Relaxed structures: Fm-3m NaBr(100) on Immm RbO(001)

3 cells of NaBr(100) on 2 of RbO(001), with [011] along [100]; the film is strained by −0.6% and −4.7% in the plane and +1.1% along its normal. The learned potential PET-MAD placed the film on the substrate, for up to three pairs of terminations. DFT then relaxed up to 6 Å on each side of the interface, with the rest of the substrate held and the rest of the film rigid, and the same atoms of each slab alone.

The interface (21 Br, 21 Na, 24 O and 24 Rb atoms), relaxed in r2SCAN+rVV10:
90
Lattice="4.14 0 0 0 11.9021 0 0 0 56" pbc="T T F"
Rb 4.13 5.941 7.027
Rb 4.13 11.892 7.027
O 2.062 0.753 8.604
O 2.061 5.193 8.608
O 2.062 6.704 8.604
O 2.061 11.144 8.608
Rb 2.069 2.973 10.227
Rb 2.069 8.924 10.227
Rb 4.135 0 10.336
Rb 4.135 5.951 10.336
O 4.136 2.219 12.032
O 4.139 3.724 12.029
O 4.136 8.17 12.032
O 4.139 9.675 12.029
Rb 2.07 2.975 13.74
Rb 2.07 8.927 13.74
Rb 0 0 13.804
Rb 0 5.951 13.804
O 2.07 0.758 15.528
O 2.07 5.193 15.528
O 2.07 6.709 15.528
O 2.07 11.145 15.528
Rb 0 0 17.253
Rb 2.07 2.975 17.317
Rb 0 5.951 17.253
Rb 2.07 8.927 17.317
O 0 2.218 19.041
O 0 3.733 19.041
O 0 8.169 19.041
O 0 9.684 19.041
Rb 0 0 20.829
Rb 2.07 2.975 20.765
Rb 0 5.951 20.829
Rb 2.07 8.927 20.765
O 2.071 0.744 22.546
O 2.071 5.207 22.545
O 2.074 6.701 22.544
O 2.073 11.151 22.544
Rb 2.029 2.974 24.191
Rb 2.137 8.925 24.214
Rb 0.007 5.956 24.371
Rb 0.005 11.899 24.372
O 4.093 2.228 25.956
O 4.093 3.727 25.95
O 0.085 8.178 25.982
O 0.085 9.678 25.978
Rb 2.026 2.983 27.482
Rb 2.172 8.933 27.519
Br 3.663 2.991 30.854
Br 3.648 6.987 30.884
Br 3.647 10.899 30.879
Na 1.583 0.976 31.019
Na 1.583 5.006 31.02
Na 1.572 8.943 31.147
Br 1.591 1.007 33.945
Na 3.662 2.989 33.917
Br 1.591 4.971 33.946
Na 3.66 6.951 33.934
Na 3.66 10.929 33.933
Br 1.59 8.941 34.003
Na 1.59 1.006 36.942
Br 3.66 2.99 36.942
Na 1.59 4.973 36.942
Br 3.66 6.957 36.942
Na 1.59 8.941 36.942
Br 3.66 10.924 36.942
Br 1.59 1.006 39.921
Na 3.66 2.99 39.921
Br 1.59 4.973 39.921
Na 3.66 6.957 39.921
Br 1.59 8.941 39.921
Na 3.66 10.924 39.921
Na 1.59 1.006 42.9
Br 3.66 2.99 42.9
Na 1.59 4.973 42.9
Br 3.66 6.957 42.9
Na 1.59 8.941 42.9
Br 3.66 10.924 42.9
Br 1.593 1.003 45.858
Na 3.667 2.991 45.899
Br 1.593 4.971 45.858
Na 3.667 6.958 45.899
Br 1.593 8.938 45.858
Na 3.667 10.925 45.899
Na 1.594 1.003 48.782
Na 1.594 4.971 48.782
Na 1.594 8.938 48.782
Br 3.663 2.985 48.929
Br 3.663 6.953 48.929
Br 3.663 10.92 48.929

The strained slab of Fm-3m NaBr(100) alone (21 Br and 21 Na atoms), relaxed in r2SCAN+rVV10:
42
Lattice="4.14 0 0 0 11.9021 0 0 0 32" pbc="T T F"
Br 3.678 2.984 7.002
Br 3.683 6.951 6.995
Br 3.676 10.916 6.997
Na 1.61 1 7.149
Na 1.612 4.968 7.148
Na 1.616 8.937 7.136
Na 3.678 2.983 10.009
Na 3.678 6.95 10.012
Na 3.675 10.919 10.012
Br 1.608 1 10.058
Br 1.612 4.968 10.06
Br 1.607 8.934 10.059
Na 1.602 1.001 13.018
Br 3.672 2.984 13.018
Na 1.602 4.968 13.018
Br 3.672 6.952 13.018
Na 1.602 8.935 13.018
Br 3.672 10.919 13.018
Br 1.602 1.001 15.997
Na 3.672 2.984 15.997
Br 1.602 4.968 15.997
Na 3.672 6.952 15.997
Br 1.602 8.935 15.997
Na 3.672 10.919 15.997
Na 1.602 1.001 18.976
Br 3.672 2.984 18.976
Na 1.602 4.968 18.976
Br 3.672 6.952 18.976
Na 1.602 8.935 18.976
Br 3.672 10.919 18.976
Br 1.604 0.998 21.934
Br 1.604 4.965 21.934
Br 1.604 8.933 21.934
Na 3.679 2.985 21.975
Na 3.679 6.953 21.975
Na 3.679 10.92 21.975
Na 1.605 0.998 24.857
Na 1.605 4.965 24.857
Na 1.605 8.932 24.857
Br 3.674 2.98 25.005
Br 3.674 6.947 25.005
Br 3.674 10.915 25.005
